Relaxed structures from a DFT study of these cases:
- an inhibitor layer of phenol (bound by phenol → C6H5O* + ½ H2) on bare Ru(0001)
- a full inhibitor layer of phenol (bound by phenol → C6H5O* + ½ H2) on bare Ru(0001)

They can include metastable forms and reference structures, such as a clean host or a free molecule. Learned potentials proposed many of the starting structures, and made any amorphous part.

A slab (C18H15O3Ru100), relaxed in r2SCAN+rVV10 with the first 50 atoms held:
136
Lattice="13.485 0 0 -6.7425 11.6784 0 0 0 25" pbc="T T F"
Ru 0 1.557 6
Ru 2.697 1.557 6
Ru 5.394 1.557 6
Ru 8.091 1.557 6
Ru 10.788 1.557 6
Ru -1.349 3.893 6
Ru 1.348 3.893 6
Ru 4.045 3.893 6
Ru 6.742 3.893 6
Ru 9.439 3.893 6
Ru -2.697 6.229 6
Ru 0 6.229 6
Ru 2.697 6.229 6
Ru 5.394 6.229 6
Ru 8.091 6.229 6
Ru -4.046 8.564 6
Ru -1.349 8.564 6
Ru 1.348 8.564 6
Ru 4.045 8.564 6
Ru 6.742 8.564 6
Ru -5.394 10.9 6
Ru -2.697 10.9 6
Ru 0 10.9 6
Ru 2.697 10.9 6
Ru 5.394 10.9 6
Ru 1.348 0.779 8.126
Ru 4.045 0.779 8.126
Ru 6.742 0.779 8.126
Ru 9.439 0.779 8.126
Ru 12.136 0.779 8.126
Ru 0 3.114 8.126
Ru 2.697 3.114 8.126
Ru 5.394 3.114 8.126
Ru 8.091 3.114 8.126
Ru 10.788 3.114 8.126
Ru -1.349 5.45 8.126
Ru 1.348 5.45 8.126
Ru 4.045 5.45 8.126
Ru 6.742 5.45 8.126
Ru 9.439 5.45 8.126
Ru -2.697 7.786 8.126
Ru 0 7.786 8.126
Ru 2.697 7.786 8.126
Ru 5.394 7.786 8.126
Ru 8.091 7.786 8.126
Ru -4.046 10.121 8.126
Ru -1.349 10.121 8.126
Ru 1.348 10.121 8.126
Ru 4.045 10.121 8.126
Ru 6.742 10.121 8.126
Ru 10.798 1.547 10.243
Ru 2.69 1.565 10.247
Ru 5.395 1.56 10.226
Ru -1.344 3.889 10.249
Ru -2.68 6.221 10.23
Ru -4.044 8.572 10.228
Ru 1.34 8.568 10.244
Ru 4.043 8.567 10.225
Ru 6.741 8.562 10.244
Ru 2.698 10.894 10.243
Ru -0.001 1.551 10.254
Ru 8.101 1.558 10.252
Ru 1.349 3.89 10.261
Ru 4.044 3.892 10.266
Ru 6.747 3.892 10.254
Ru 9.447 3.892 10.255
Ru 0.006 6.218 10.257
Ru 2.706 6.224 10.256
Ru 5.396 6.221 10.277
Ru 8.091 6.222 10.252
Ru -1.352 8.564 10.26
Ru -5.393 10.899 10.255
Ru -2.69 10.902 10.261
Ru -0.004 10.906 10.266
Ru 5.4 10.892 10.253
Ru 1.31 0.761 12.292
Ru 4.004 0.775 12.324
Ru 6.791 0.773 12.319
Ru 9.487 0.793 12.277
Ru 12.153 0.794 12.3
Ru 10.795 3.041 12.285
Ru 0.002 3.093 12.303
Ru 2.639 3.105 12.305
Ru 5.403 3.112 12.321
Ru 8.145 3.076 12.288
Ru -1.293 5.401 12.324
Ru 1.318 5.421 12.289
Ru 4.029 5.431 12.344
Ru 9.496 5.397 12.337
Ru -2.675 7.789 12.332
Ru -0.008 7.771 12.269
Ru 2.633 7.777 12.328
Ru 5.397 7.787 12.313
Ru 8.111 7.805 12.307
Ru -4.088 10.135 12.283
Ru -1.327 10.106 12.339
Ru 1.349 10.107 12.292
Ru 4.045 10.136 12.347
Ru 6.774 10.151 12.293
Ru 6.777 5.44 12.355
C 4.159 2.132 14.424
C 6.612 2.155 14.431
O 3.913 5.655 14.426
C -2.724 5.94 14.355
C 8.28 6.103 14.418
C 3.867 6.96 14.399
C 8.395 7.563 14.433
C 5.102 7.724 14.44
C 2.589 9.091 14.404
C -1.332 11.647 14.415
C 4.151 0.694 14.464
C 6.654 0.718 14.461
C 5.381 2.882 14.476
C 9.481 5.306 14.48
O 7.115 5.514 14.456
C -2.591 7.376 14.466
C 2.602 7.655 14.467
C -3.773 8.159 14.455
C 5.049 9.159 14.477
C 3.807 9.86 14.496
O -1.32 10.341 14.45
H -1.84 5.331 14.592
H 3.239 2.655 14.695
H 7.518 2.698 14.705
H 1.651 9.589 14.671
H 5.37 3.901 14.845
H 9.403 4.288 14.846
H 1.741 7.108 14.836
H -3.684 9.199 14.765
H 5.942 9.704 14.779
H 3.292 0.173 14.87
H 7.523 0.215 14.874
H 5.938 7.176 14.851
H -1.674 7.805 14.853
H 7.603 8.115 14.923
H 3.768 10.86 14.912
